Relaxed surfaces of FeTaO4 (P2/c)

Miller indices refer to the conventional cell with roughly a = 4.6 Å, b = 5.6 Å, c = 5.0 Å, beta = 89.9°. A slab's termination, or an adsorbate's site, needn't be the most stable one. Unless it was free, the lattice is the bulk crystal's, which may come from another functional.

A (11-1) slab (16 Fe, 64 O and 16 Ta atoms), relaxed in r2SCAN:
96
Lattice="7.5254 0 0 0.8588 11.945 0 0 0 26.0486" pbc="T T F"
O 5.632 1.552 7.528
O 2.299 7.524 7.528
O 3.366 5.158 7.819
O 7.558 11.13 7.819
O 2.833 2.336 7.854
O 7.025 8.308 7.854
Fe 2.001 3.979 8.412
O 0.579 5.467 8.412
Fe 6.193 9.952 8.412
O 4.771 11.439 8.412
O 0.206 2.84 8.507
O 4.398 8.813 8.507
Ta 7.212 0.844 8.55
Ta 3.879 6.817 8.55
Ta 4.17 1.415 8.686
Ta 0.837 7.387 8.686
Fe 6.579 4.315 9.041
Fe 3.246 10.287 9.041
O 1.357 0.086 9.236
O 5.549 6.058 9.236
O 4.951 3.242 9.537
O 1.618 9.215 9.537
O 6.068 0.79 9.99
O 2.735 6.762 9.99
O 2.318 3.894 10.347
O 6.51 9.867 10.347
O 3.445 1.457 10.609
O 7.637 7.43 10.609
O 7.115 4.556 10.888
O 3.781 10.528 10.888
Fe 1.982 0.35 11.251
Ta 4.135 3.313 11.311
Fe 6.174 6.322 11.251
Ta 0.802 9.286 11.311
O 0.663 1.832 11.447
O 4.855 7.805 11.447
O 4.453 5.167 11.632
O 1.119 11.139 11.632
Ta 1.024 3.651 11.81
Ta 5.216 9.624 11.81
Fe 6.482 0.683 11.896
Fe 3.149 6.656 11.896
O 5.538 2.459 12.256
O 2.205 8.431 12.256
O 1.625 5.591 12.485
O 5.817 11.563 12.485
O 2.772 3.149 12.787
O 6.964 9.122 12.787
O 2.329 0.264 13.262
O 6.521 6.237 13.262
O 7.668 3.796 13.563
O 4.335 9.768 13.563
O 7.088 0.955 13.793
O 3.755 6.928 13.793
Fe 6.144 2.731 14.153
Ta 0.744 5.735 14.239
Fe 2.811 8.703 14.153
Ta 4.936 11.707 14.239
O 4.84 4.22 14.417
O 1.507 10.192 14.417
O 4.438 1.582 14.602
O 1.105 7.554 14.602
Ta 0.965 0.101 14.738
Ta 5.157 6.073 14.738
Fe 3.119 3.064 14.797
Fe 7.311 9.037 14.797
O 2.178 4.831 15.161
O 6.37 10.803 15.161
O 1.656 1.957 15.439
O 5.848 7.929 15.439
O 6.975 5.492 15.702
O 3.641 11.465 15.702
O 6.558 2.624 16.058
O 3.225 8.597 16.058
O 0.15 0.172 16.512
O 4.342 6.144 16.512
O 3.744 3.328 16.812
O 7.936 9.3 16.812
Fe 2.714 5.072 17.008
Fe 6.906 11.044 17.008
Ta 0.93 1.999 17.362
Ta 5.123 7.972 17.362
O 4.895 0.573 17.542
Ta 5.414 2.569 17.498
O 1.561 6.546 17.542
Ta 2.081 8.542 17.498
O 1.188 3.92 17.636
Fe 7.292 5.407 17.637
O 5.38 9.892 17.636
Fe 3.958 11.379 17.637
O 2.268 1.078 18.194
O 5.927 4.229 18.23
O 6.46 7.051 18.194
O 2.594 10.201 18.23
O 6.994 1.862 18.521
O 3.66 7.835 18.521
